Relaxed structures from a DFT study of an O vacancy in amorphous In-Ga-Zn oxide (In:Ga:Zn = 2:3:1)

They can include metastable forms and reference structures, such as a clean host or a free molecule. Learned potentials proposed many of the starting structures, and made any amorphous part.

A periodic cell (Ga36In24O101Zn12, charge +2), relaxed in r2SCAN:
173
Lattice="13.0351 0 0 0 13.0351 0 0 0 13.0351" pbc="T T T"
Ga 1.763 1.036 0.023
Ga 8.563 4.468 0.119
O 11.437 7.057 0.152
Ga 5.481 3.368 0.315
O 3.577 0.941 0.362
O 6.738 4.702 0.5
Ga 3.534 5.617 0.485
Ga 13.002 6.066 0.657
O 8.506 10.358 0.862
In 6.822 11.671 0.884
O 12.471 4.263 1.001
O 8.369 0.19 1.107
Ga 4.378 8.839 1.086
O 11.581 9.831 1.147
In 0.435 10.916 1.24
O 1.86 5.617 1.325
Zn 9.79 6.797 1.252
O 7.986 7.577 1.287
Ga 12.099 1.232 1.479
O 0.846 1.675 1.501
O 9.61 4.909 1.54
In 10.05 11.658 1.635
O 11.966 12.471 1.717
O 5.422 2.596 2.01
In 6.38 6.309 1.961
Ga 4.242 1.123 2.112
In 1.25 3.634 2.098
O 4.455 5.483 2.081
O 5.733 12.971 2.093
Zn 7.163 1.374 2.222
O 2.918 8.713 2.345
O 12.987 7.086 2.377
O 5.678 8.313 2.377
O 10.946 2.175 2.516
In 11.106 4.253 2.795
In 8.226 9.175 2.771
In 11.628 8.601 2.904
O 2.865 2.758 3.11
In 1.937 7.038 3.063
O 9.845 7.551 3.109
O 10.096 10.247 3.246
O 1.019 11.011 3.223
O 7.233 11.013 3.151
Zn 4.354 4.029 3.298
O 8.189 2.321 3.492
O 3.66 0.265 3.647
O 7.245 5.545 3.649
O 13.028 4.158 3.659
O 9.63 12.818 3.658
Ga 9.829 1.577 3.881
Zn 5.309 12.07 3.91
In 2.656 9.989 4.106
Zn 5.576 8.7 4.321
Zn 7.198 3.718 4.381
Ga 8.156 12.034 4.378
Ga 2.595 1.489 4.531
O 2.405 5.544 4.49
O 4.613 10.367 4.453
O 0.836 0.943 4.613
O 10.294 4.979 4.631
In 8.8 6.463 4.57
Ga 0.61 12.157 4.675
O 7.62 8.579 4.765
O 5.324 3.691 4.867
O 11.852 9.188 4.914
Ga 10.772 10.745 4.894
Ga 0.753 4.898 5.123
O 1.932 8.222 5.068
O 6.741 12.868 5.193
O 10.731 2.235 5.367
O 11.96 12.013 5.389
O 5.185 7.301 5.666
O 9.085 11.018 5.723
O 1.922 11.282 5.719
Zn 12.664 1.955 5.872
Ga 9.965 3.773 6.04
O 8.136 3.812 6.108
O 0.126 6.333 6.093
In 3.21 6.782 6.11
O 3.068 2.061 6.209
Ga 7.916 9.646 6.245
Ga 4.389 3.344 6.34
In 0.024 8.462 6.385
O 0.423 3.702 6.477
O 8.267 6.676 6.607
O 6.447 10.523 6.939
Ga 6.293 12.393 6.903
Ga 6.403 6.873 6.984
O 3.419 4.777 7.095
Ga 3.056 11.479 7.145
O 4.512 12.656 7.12
Zn 11.906 12.253 7.399
O 12.687 0.904 7.476
Ga 12.134 5.749 7.526
O 10.719 4.553 7.576
O 11.305 7.404 7.61
O 5.304 2.536 7.749
O 8.925 9.144 7.725
Ga 9.518 7.355 7.782
O 3.608 9.847 7.837
In 7.165 3.471 7.87
O 11.795 10.345 7.861
O 6.015 5.353 7.961
In 1.673 4.075 8.124
O 9.094 2.314 8.242
O 3.488 7.094 8.192
O 1.016 8.571 8.173
In 3.641 1.218 8.314
O 6.349 8.194 8.308
Ga 5.376 9.76 8.332
Zn 9.872 10.68 8.343
O 7.235 12.9 8.419
O 2.355 12.517 8.493
O 10.27 12.498 8.566
Ga 8.92 0.608 8.791
Ga 4.294 5.52 8.847
O 0.296 5.484 8.924
O 1.841 2.228 8.981
Ga 2.702 8.574 9.042
Ga 0.221 1.365 9.116
In 10.323 3.516 9.407
O 8.948 6.997 9.499
Zn 7.772 8.843 9.543
In 12.742 9.541 9.505
O 7.751 3.933 9.835
O 2.974 4.539 9.784
O 5.762 10.83 9.802
O 12.035 2.429 10.016
O 8.435 10.637 10.119
Ga 2.059 11.994 10.227
Ga 7.127 12.046 10.211
O 0.422 12.919 10.229
O 1.646 10.189 10.292
O 4.031 1.716 10.438
In 7.308 5.887 10.398
O 4.162 8.985 10.391
O 5.205 5.912 10.467
Ga 0.576 6.49 10.466
O 8.294 0.626 10.623
O 2.033 7.611 10.671
O 12.213 7.777 10.655
O 10.99 4.732 10.902
Zn 7.349 2.448 11.003
Ga 3.013 3.176 11.021
O 6.793 7.945 11.097
In 10.385 6.712 11.154
Ga 4.931 7.553 11.208
O 11.884 10.444 11.229
O 3.61 12.14 11.202
Zn 9.898 10.61 11.333
Ga 4.743 10.611 11.493
Ga 4.702 0.62 11.812
Ga 2.063 9.121 11.821
In 12.21 12.564 11.803
O 1.488 2.499 11.914
In 12.502 3.486 11.867
O 9.843 8.714 11.907
O 6.106 12.306 11.881
O 0.518 5.442 11.958
O 8.632 5.953 12.053
O 5.998 1.992 12.265
O 8.834 2.919 12.261
O 10.268 12.153 12.437
In 9.401 1.003 12.521
Ga 11.838 8.887 12.526
O 3.866 4.029 12.616
O 11.606 1.526 12.694
In 7.821 8.783 12.661
O 3.407 9.872 12.821
O 1.021 12.375 12.835
O 4.313 7.226 12.958
O 0.667 9.132 12.992
O 5.886 9.877 13.007

A periodic cell (Ga36In24O101Zn12, charge +2), relaxed in r2SCAN:
173
Lattice="13.0351 0 0 0 13.0351 0 0 0 13.0351" pbc="T T T"
Ga 1.751 1.046 0.037
Ga 8.573 4.446 0.129
O 11.435 7.062 0.157
Ga 5.477 3.381 0.311
O 3.565 0.959 0.385
O 6.743 4.708 0.473
Ga 3.531 5.628 0.498
Ga 12.993 6.074 0.664
O 8.471 10.395 0.888
In 6.798 11.705 0.892
O 12.466 4.27 1.009
O 8.378 0.199 1.133
Ga 4.397 8.854 1.077
O 11.554 9.85 1.144
Zn 9.738 6.812 1.196
O 7.96 7.63 1.192
In 0.406 10.936 1.245
O 1.86 5.628 1.341
Ga 12.095 1.235 1.5
O 0.841 1.686 1.52
O 9.596 4.922 1.552
In 10.044 11.651 1.626
O 11.95 12.48 1.773
In 6.399 6.335 1.918
O 5.429 2.612 2.008
Ga 4.242 1.144 2.131
In 1.247 3.646 2.116
O 4.476 5.495 2.079
O 5.736 12.994 2.119
Zn 7.168 1.39 2.245
O 2.94 8.723 2.344
O 12.983 7.103 2.376
O 5.703 8.339 2.391
O 10.938 2.183 2.531
In 8.163 9.178 2.739
In 11.093 4.265 2.8
In 11.585 8.589 2.882
O 2.875 2.778 3.121
In 1.931 7.063 3.066
O 9.793 7.563 3.068
O 10.056 10.252 3.243
O 1.048 11.048 3.207
O 7.221 11.03 3.202
Zn 4.381 4.044 3.297
O 8.195 2.331 3.514
O 7.237 5.559 3.626
O 3.675 0.285 3.673
O 13.015 4.178 3.666
O 9.647 12.813 3.725
Ga 9.832 1.581 3.906
Zn 5.331 12.082 3.94
In 2.665 10.008 4.097
Zn 5.563 8.703 4.337
Zn 7.211 3.742 4.392
Ga 8.171 12.024 4.425
Ga 2.609 1.513 4.547
O 2.386 5.572 4.503
O 4.615 10.379 4.474
O 0.849 0.968 4.628
O 10.283 5.015 4.632
In 8.779 6.491 4.56
Ga 0.628 12.181 4.659
O 7.615 8.582 4.764
Ga 10.794 10.779 4.842
O 5.335 3.685 4.872
O 11.862 9.21 4.874
Ga 0.729 4.935 5.127
O 1.935 8.245 5.067
O 6.767 12.861 5.249
O 10.741 2.271 5.373
O 11.978 12.036 5.378
O 5.185 7.3 5.678
O 1.924 11.294 5.716
O 9.13 10.982 5.788
Zn 12.666 1.981 5.87
Ga 9.976 3.809 6.041
O 8.148 3.815 6.127
O 0.084 6.366 6.089
In 3.207 6.794 6.118
O 3.076 2.075 6.229
Ga 7.887 9.62 6.26
Ga 4.409 3.35 6.354
In 0.037 8.508 6.365
O 0.422 3.724 6.473
O 8.255 6.697 6.608
Ga 6.301 12.367 6.949
Ga 6.39 6.866 7.006
O 6.431 10.497 6.961
O 3.429 4.779 7.098
Ga 3.071 11.476 7.137
O 4.521 12.661 7.13
Zn 12.011 12.256 7.401
O 12.634 0.952 7.493
Ga 12.125 5.787 7.547
O 10.709 4.577 7.595
O 11.287 7.439 7.644
O 11.93 10.329 7.738
O 5.316 2.526 7.762
Ga 9.502 7.335 7.803
O 8.903 9.147 7.772
O 3.595 9.834 7.822
In 7.183 3.446 7.884
O 6.018 5.333 7.965
Zn 9.994 10.658 7.989
In 1.676 4.085 8.115
O 3.499 7.088 8.198
O 1.022 8.521 8.171
In 3.633 1.22 8.316
O 9.105 2.243 8.276
O 6.346 8.192 8.327
Ga 5.349 9.748 8.381
O 2.346 12.515 8.475
O 7.287 12.813 8.455
O 10.298 12.372 8.659
Ga 8.959 0.533 8.838
O 0.301 5.489 8.924
Ga 4.299 5.511 8.854
O 1.828 2.237 8.973
Ga 2.704 8.566 9.044
Ga 0.208 1.389 9.129
In 10.303 3.507 9.417
O 8.936 6.987 9.517
In 12.745 9.513 9.476
Zn 7.77 8.82 9.558
O 7.788 3.921 9.839
O 2.962 4.545 9.787
O 5.644 10.929 9.784
O 12.004 2.403 10.05
Ga 2.049 11.992 10.207
O 0.418 12.918 10.204
O 1.648 10.18 10.271
Ga 7.078 12.032 10.278
O 4.008 1.726 10.441
In 7.312 5.866 10.445
O 4.197 8.971 10.352
O 5.204 5.891 10.477
Ga 0.587 6.484 10.472
O 8.195 10.516 10.502
O 12.229 7.772 10.648
O 8.294 0.592 10.656
O 2.044 7.608 10.686
O 11.013 4.737 10.885
Zn 7.363 2.429 11.009
Ga 3.001 3.191 11.031
O 6.789 7.904 11.127
In 10.4 6.712 11.153
Ga 4.933 7.54 11.212
O 11.886 10.464 11.161
Zn 9.937 10.646 11.197
O 3.554 12.161 11.238
Ga 4.696 10.627 11.498
Ga 4.668 0.64 11.825
Ga 2.024 9.123 11.819
In 12.206 12.585 11.776
O 1.476 2.501 11.917
In 12.493 3.491 11.881
O 9.893 8.73 11.889
O 6.052 12.334 11.919
O 0.524 5.444 11.97
O 8.674 5.92 12.058
O 5.982 2.01 12.251
O 8.845 2.902 12.265
O 10.284 12.139 12.427
In 9.412 0.988 12.539
Ga 11.802 8.904 12.517
O 3.853 4.038 12.626
In 7.84 8.917 12.572
O 11.607 1.526 12.716
O 3.386 9.854 12.796
O 0.988 12.396 12.847
O 4.321 7.23 12.966
O 0.628 9.164 12.982
O 5.852 9.908 13.018

A periodic cell (Ga36In24O101Zn12, charge +2), relaxed in HSE06:
173
Lattice="13.0351 0 0 0 13.0351 0 0 0 13.0351" pbc="T T T"
Ga 1.755 1.051 0.03
Ga 8.563 4.458 0.136
O 11.445 7.063 0.149
Ga 5.476 3.37 0.327
O 3.564 0.909 0.361
O 6.745 4.693 0.526
Ga 3.531 5.608 0.485
Ga 13.001 6.068 0.658
O 8.53 10.367 0.856
In 6.838 11.66 0.884
O 12.471 4.271 0.997
O 8.377 0.185 1.1
Ga 4.349 8.817 1.089
O 11.604 9.821 1.163
O 1.86 5.612 1.328
Zn 9.787 6.803 1.252
O 7.981 7.593 1.328
In 0.425 10.925 1.253
Ga 12.091 1.241 1.469
O 0.829 1.708 1.489
O 9.623 4.915 1.538
In 10.044 11.684 1.654
O 11.952 12.483 1.716
O 5.399 2.572 2.008
In 6.382 6.298 1.986
Ga 4.271 1.073 2.079
In 1.226 3.652 2.117
O 4.475 5.445 2.056
O 5.758 12.946 2.098
Zn 7.177 1.371 2.224
O 12.994 7.104 2.365
O 5.631 8.267 2.361
O 2.894 8.711 2.352
O 10.953 2.181 2.528
In 11.092 4.251 2.799
In 8.285 9.188 2.787
In 11.642 8.604 2.91
In 1.924 7.044 3.054
O 9.864 7.563 3.119
O 7.267 10.996 3.141
O 2.81 2.809 3.152
O 10.133 10.261 3.248
O 1.024 11.021 3.225
Zn 4.356 3.994 3.284
O 8.186 2.325 3.505
O 3.661 0.289 3.625
O 13.005 4.215 3.652
O 7.264 5.553 3.661
O 9.614 12.83 3.657
Ga 9.825 1.583 3.887
Zn 5.299 12.084 3.926
In 2.651 9.99 4.101
Zn 5.587 8.713 4.29
Zn 7.203 3.726 4.42
O 4.603 10.369 4.407
Ga 8.163 12.018 4.381
Ga 2.593 1.504 4.519
O 2.386 5.585 4.487
O 0.844 0.934 4.629
O 10.258 4.973 4.62
In 8.802 6.482 4.573
Ga 0.617 12.154 4.689
O 7.631 8.593 4.76
O 5.321 3.721 4.868
O 11.875 9.179 4.917
Ga 10.788 10.727 4.912
Ga 0.759 4.903 5.124
O 1.94 8.233 5.074
O 6.748 12.844 5.2
O 10.723 2.237 5.375
O 11.973 11.991 5.407
O 5.182 7.336 5.661
O 9.093 10.996 5.705
O 1.942 11.287 5.713
Zn 12.673 1.953 5.892
Ga 9.956 3.778 6.032
O 0.114 6.331 6.09
In 3.23 6.781 6.091
O 3.101 2.046 6.19
O 8.136 3.785 6.156
Ga 4.384 3.361 6.335
Ga 7.92 9.647 6.255
In 0.07 8.438 6.351
O 0.467 3.693 6.46
O 8.262 6.698 6.604
O 6.453 10.531 6.944
Ga 6.296 12.397 6.915
Ga 6.395 6.894 6.976
O 3.389 4.786 7.073
O 4.518 12.651 7.134
Ga 3.052 11.494 7.151
Zn 11.842 12.286 7.409
O 12.671 0.919 7.506
O 10.771 4.529 7.548
Ga 12.129 5.782 7.528
O 11.275 7.407 7.6
O 5.3 2.548 7.733
O 8.902 9.155 7.746
Ga 9.494 7.375 7.804
In 7.133 3.524 7.909
O 5.957 5.366 7.892
O 3.606 9.871 7.857
O 11.733 10.397 7.954
In 1.673 4.088 8.126
O 3.451 7.103 8.17
O 0.993 8.618 8.154
In 3.666 1.233 8.298
O 6.335 8.203 8.309
Ga 5.374 9.77 8.328
O 9.065 2.394 8.379
Zn 9.832 10.708 8.425
O 7.2 12.924 8.444
O 2.361 12.54 8.494
O 10.186 12.557 8.491
Ga 8.871 0.66 8.816
Ga 4.283 5.544 8.832
O 1.878 2.236 8.945
O 0.291 5.494 8.919
Ga 2.682 8.584 9.028
Ga 0.286 1.348 9.119
In 10.484 3.499 9.362
O 8.932 6.981 9.516
In 12.724 9.546 9.515
Zn 7.747 8.846 9.566
O 2.987 4.534 9.769
O 5.795 10.792 9.82
O 7.499 3.948 9.892
O 12.145 2.461 10.022
O 8.461 10.647 10.129
Ga 2.074 11.99 10.215
Ga 7.132 12.039 10.224
O 1.629 10.2 10.285
O 0.446 12.926 10.259
O 4.039 1.707 10.435
O 5.194 5.963 10.433
O 4.134 8.999 10.404
In 7.294 5.899 10.46
Ga 0.56 6.5 10.466
O 8.278 0.616 10.648
O 2.003 7.634 10.65
O 12.192 7.775 10.647
O 10.99 4.72 10.902
Zn 7.32 2.437 11.033
Ga 3.039 3.178 11.012
O 6.782 7.949 11.131
In 10.379 6.705 11.163
Ga 4.91 7.571 11.209
O 3.615 12.127 11.197
O 11.874 10.435 11.253
Zn 9.882 10.592 11.412
Ga 4.756 10.61 11.505
Ga 4.696 0.611 11.812
Ga 2.071 9.139 11.808
In 12.222 12.55 11.814
O 1.512 2.507 11.912
In 12.53 3.498 11.884
O 9.82 8.693 11.936
O 6.1 12.294 11.883
O 0.513 5.456 11.958
O 8.642 5.947 12.078
O 5.973 1.97 12.306
O 8.806 2.903 12.292
O 10.285 12.173 12.443
In 9.403 1.003 12.517
Ga 11.853 8.887 12.538
O 3.882 4.037 12.601
O 11.605 1.533 12.685
In 7.805 8.774 12.698
O 3.42 9.866 12.823
O 4.272 7.224 12.944
O 1.002 12.392 12.872
O 0.679 9.161 12.982
O 5.9 9.883 13.019

A periodic cell (Ga36In24O101Zn12, charge +2), relaxed in r2SCAN:
173
Lattice="13.0351 0 0 0 13.0351 0 0 0 13.0351" pbc="T T T"
Ga 1.723 1.048 0.041
O 5.816 9.909 0.018
Ga 8.565 4.444 0.141
O 11.409 7.088 0.153
Ga 5.465 3.385 0.335
O 3.535 0.954 0.405
O 6.737 4.705 0.493
Ga 3.533 5.641 0.518
Ga 12.967 6.093 0.661
O 8.433 10.407 0.929
In 6.769 11.712 0.915
O 12.451 4.284 1.012
O 7.944 7.655 1.148
Ga 4.422 8.857 1.08
O 11.52 9.866 1.137
O 8.364 0.193 1.175
Zn 9.706 6.822 1.176
In 0.383 10.936 1.211
O 1.856 5.631 1.346
Ga 12.08 1.226 1.511
O 0.825 1.688 1.532
O 9.583 4.934 1.563
In 10.04 11.628 1.612
O 11.94 12.475 1.817
In 6.411 6.35 1.92
O 5.418 2.609 2.026
Ga 4.226 1.141 2.148
In 1.237 3.652 2.11
O 4.483 5.507 2.096
O 5.722 12.995 2.153
Zn 7.152 1.391 2.278
O 2.972 8.698 2.349
O 12.98 7.12 2.366
O 5.736 8.36 2.435
O 10.92 2.183 2.534
In 8.11 9.178 2.74
In 11.081 4.267 2.803
In 11.555 8.585 2.863
O 2.87 2.79 3.126
In 1.928 7.049 3.067
O 9.761 7.569 3.057
O 1.121 11.058 3.136
Zn 4.38 4.054 3.313
O 10.03 10.251 3.252
O 7.209 11.042 3.268
O 8.188 2.329 3.542
O 7.24 5.57 3.639
O 3.668 0.289 3.698
O 13.006 4.187 3.659
O 9.664 12.806 3.782
Ga 9.828 1.578 3.92
Zn 5.342 12.083 3.981
In 2.683 9.986 4.085
Zn 7.219 3.757 4.415
Zn 5.578 8.714 4.388
O 2.386 5.557 4.511
O 4.612 10.385 4.534
Ga 8.181 12.03 4.472
Ga 0.682 12.194 4.55
O 0.859 0.98 4.633
Ga 2.615 1.537 4.559
O 10.273 5.025 4.639
In 8.777 6.514 4.574
O 7.633 8.608 4.806
Ga 10.816 10.797 4.812
O 5.34 3.689 4.887
O 11.879 9.211 4.85
Ga 0.73 4.904 5.133
O 1.944 8.226 5.058
O 12.052 12.022 5.309
O 6.781 12.86 5.309
O 10.745 2.281 5.375
O 5.2 7.286 5.7
O 1.909 11.287 5.696
Zn 12.646 1.948 5.881
O 9.191 10.995 5.857
Ga 9.985 3.82 6.045
O 0.08 6.33 6.098
In 3.222 6.771 6.122
O 3.088 2.071 6.243
O 8.158 3.787 6.161
In 0.055 8.471 6.329
Ga 7.907 9.626 6.316
Ga 4.428 3.338 6.374
O 0.434 3.677 6.465
O 8.269 6.707 6.626
Ga 6.404 6.851 7.032
O 6.441 10.492 7.009
Ga 6.305 12.359 7.006
O 3.439 4.763 7.111
Ga 3.089 11.445 7.107
O 4.518 12.65 7.154
Zn 12.424 12.118 7.279
O 12.534 0.886 7.506
O 10.714 4.553 7.612
Ga 12.115 5.782 7.566
O 11.296 7.444 7.632
O 11.988 10.338 7.693
O 5.318 2.499 7.782
Ga 9.511 7.369 7.817
O 8.946 9.189 7.825
O 3.599 9.81 7.81
In 7.192 3.396 7.908
Zn 10.072 10.763 7.868
O 6.032 5.314 7.987
In 1.676 4.068 8.112
O 1.021 8.508 8.149
O 3.498 7.07 8.202
In 3.601 1.2 8.318
O 9.12 2.141 8.343
O 6.367 8.189 8.342
Ga 5.338 9.726 8.428
O 2.292 12.474 8.424
O 7.284 12.785 8.52
O 1.781 2.201 8.929
O 0.304 5.47 8.923
Ga 4.301 5.496 8.866
Ga 8.954 0.465 8.994
Ga 2.699 8.55 9.042
Ga 0.16 1.377 9.121
O 10.144 12.133 9.168
In 10.271 3.493 9.44
O 8.937 6.976 9.515
In 12.74 9.481 9.464
Zn 7.791 8.821 9.577
O 7.815 3.903 9.846
O 2.957 4.52 9.788
O 5.569 10.963 9.797
O 11.972 2.376 10.066
O 1.646 10.157 10.248
Ga 2.026 11.975 10.175
O 0.401 12.902 10.178
O 4.21 8.948 10.331
Ga 7.014 12.017 10.34
O 3.963 1.72 10.444
In 7.313 5.86 10.44
O 5.201 5.874 10.49
Ga 0.58 6.469 10.471
O 12.222 7.749 10.612
O 2.036 7.596 10.684
O 8.069 10.474 10.675
O 8.201 0.585 10.759
O 11.016 4.736 10.882
Zn 9.935 10.812 10.941
Zn 7.338 2.434 11.041
Ga 2.999 3.202 11.065
O 6.797 7.885 11.142
O 11.879 10.47 11.121
In 10.393 6.716 11.155
Ga 4.949 7.535 11.221
O 3.497 12.166 11.242
Ga 4.647 10.633 11.52
In 12.174 12.6 11.74
Ga 4.62 0.644 11.838
O 9.899 8.761 11.806
Ga 1.989 9.108 11.815
O 1.46 2.509 11.926
In 12.477 3.492 11.891
O 0.513 5.447 11.979
O 5.974 12.326 11.968
O 8.675 5.896 12.051
O 5.934 2.021 12.256
O 8.829 2.894 12.29
O 10.269 12.135 12.422
In 7.872 8.99 12.526
Ga 11.732 8.956 12.482
In 9.396 0.983 12.584
O 3.84 4.045 12.65
O 11.593 1.528 12.73
O 3.356 9.83 12.786
O 0.943 12.413 12.835
O 4.343 7.23 12.981
O 0.579 9.173 12.956

A periodic cell (Ga36In24O101Zn12, charge +2), relaxed in HSE06:
173
Lattice="13.0351 0 0 0 13.0351 0 0 0 13.0351" pbc="T T T"
Ga 1.719 1.065 0.046
O 5.818 9.912 0.022
O 11.415 7.093 0.149
Ga 8.57 4.436 0.153
Ga 5.465 3.387 0.336
O 3.528 0.933 0.397
O 6.746 4.697 0.506
Ga 3.534 5.633 0.519
Ga 12.963 6.093 0.659
O 8.44 10.407 0.932
In 6.782 11.702 0.896
O 12.452 4.29 1.007
Ga 4.412 8.839 1.074
O 8.379 0.177 1.166
Zn 9.708 6.823 1.181
O 7.947 7.667 1.174
O 11.531 9.863 1.153
In 0.373 10.948 1.221
O 1.858 5.63 1.346
Ga 12.074 1.235 1.497
O 0.81 1.719 1.519
O 9.598 4.934 1.56
In 10.042 11.627 1.612
O 11.925 12.485 1.801
In 6.418 6.341 1.933
O 5.407 2.58 2.012
Ga 4.258 1.092 2.112
In 1.217 3.67 2.125
O 4.509 5.472 2.07
O 5.748 12.964 2.147
Zn 7.172 1.377 2.277
O 12.987 7.141 2.348
O 5.708 8.324 2.414
O 2.96 8.695 2.35
O 10.929 2.183 2.545
In 8.145 9.185 2.748
In 11.07 4.26 2.805
In 11.563 8.585 2.869
In 1.914 7.061 3.057
O 9.776 7.576 3.069
O 1.123 11.066 3.135
O 2.825 2.837 3.158
Zn 4.386 4.02 3.297
O 10.051 10.258 3.252
O 7.232 11.022 3.277
O 8.192 2.32 3.55
O 12.986 4.238 3.65
O 7.259 5.571 3.64
O 3.677 0.309 3.67
O 9.66 12.808 3.797
Ga 9.832 1.575 3.927
Zn 5.351 12.076 3.984
In 2.677 9.984 4.078
Zn 7.226 3.754 4.439
Zn 5.582 8.715 4.359
Ga 2.621 1.548 4.54
O 2.361 5.599 4.508
O 4.603 10.378 4.492
Ga 8.191 12.013 4.481
O 0.873 0.972 4.645
O 10.245 5.011 4.632
In 8.781 6.518 4.572
Ga 0.696 12.192 4.559
O 7.639 8.609 4.799
Ga 10.828 10.784 4.821
O 5.342 3.704 4.883
O 11.891 9.203 4.85
Ga 0.726 4.918 5.131
O 1.941 8.239 5.06
O 12.068 12.002 5.314
O 6.789 12.832 5.319
O 10.746 2.28 5.381
O 5.191 7.306 5.696
O 1.935 11.295 5.687
Zn 12.658 1.949 5.897
O 9.2 10.972 5.856
Ga 9.979 3.814 6.042
O 0.062 6.335 6.096
In 3.228 6.775 6.105
O 3.124 2.055 6.221
O 8.16 3.763 6.194
In 0.066 8.459 6.319
Ga 7.902 9.616 6.317
Ga 4.429 3.351 6.367
O 0.461 3.683 6.451
O 8.259 6.717 6.618
Ga 6.393 6.861 7.023
O 6.444 10.486 7.015
Ga 6.31 12.351 7.018
O 3.416 4.766 7.087
Ga 3.089 11.454 7.113
O 4.527 12.643 7.175
Zn 12.404 12.126 7.284
O 12.534 0.892 7.527
O 10.741 4.535 7.598
Ga 12.11 5.794 7.566
O 11.266 7.431 7.625
O 11.969 10.35 7.723
O 5.319 2.511 7.772
Ga 9.487 7.366 7.83
O 8.927 9.181 7.831
O 3.594 9.822 7.821
In 7.172 3.43 7.931
O 5.99 5.313 7.93
Zn 10.056 10.754 7.877
In 1.678 4.081 8.109
O 1.006 8.53 8.139
O 3.47 7.067 8.182
In 3.614 1.212 8.297
O 6.357 8.189 8.341
O 9.119 2.162 8.418
Ga 5.33 9.723 8.429
O 2.3 12.488 8.424
O 7.28 12.782 8.535
Ga 4.297 5.507 8.848
O 1.804 2.208 8.886
O 0.303 5.476 8.916
Ga 8.941 0.471 9.017
Ga 2.687 8.547 9.031
Ga 0.202 1.373 9.125
O 10.121 12.136 9.164
In 10.358 3.477 9.412
O 8.925 6.964 9.528
In 12.736 9.482 9.468
Zn 7.775 8.809 9.593
O 2.974 4.51 9.771
O 5.583 10.934 9.811
O 7.715 3.915 9.869
O 12.047 2.415 10.059
O 1.634 10.168 10.241
Ga 2.039 11.975 10.166
O 0.421 12.915 10.203
O 4.196 8.939 10.324
Ga 7.016 12.001 10.349
O 3.956 1.705 10.434
O 5.21 5.9 10.457
In 7.313 5.861 10.486
Ga 0.563 6.478 10.466
O 12.202 7.745 10.593
O 2.007 7.614 10.67
O 8.07 10.463 10.69
O 8.197 0.571 10.778
O 10.998 4.722 10.886
Zn 9.931 10.826 10.95
Zn 7.333 2.426 11.055
Ga 3.019 3.201 11.056
O 11.872 10.467 11.119
In 10.392 6.711 11.162
Ga 4.942 7.538 11.217
O 6.793 7.881 11.171
O 3.502 12.151 11.238
Ga 4.652 10.625 11.524
In 12.189 12.588 11.748
Ga 4.614 0.637 11.828
O 9.895 8.75 11.826
Ga 1.983 9.123 11.804
O 1.477 2.518 11.92
In 12.494 3.503 11.894
O 0.497 5.459 11.973
O 5.973 12.322 11.966
O 8.686 5.893 12.07
O 5.908 2.021 12.255
O 8.803 2.872 12.329
O 10.289 12.145 12.422
In 7.875 8.983 12.542
Ga 11.726 8.964 12.49
In 9.401 0.975 12.581
O 3.852 4.052 12.634
O 11.59 1.532 12.717
O 3.363 9.813 12.775
O 0.573 9.212 12.942
O 0.93 12.431 12.864
O 4.318 7.223 12.966
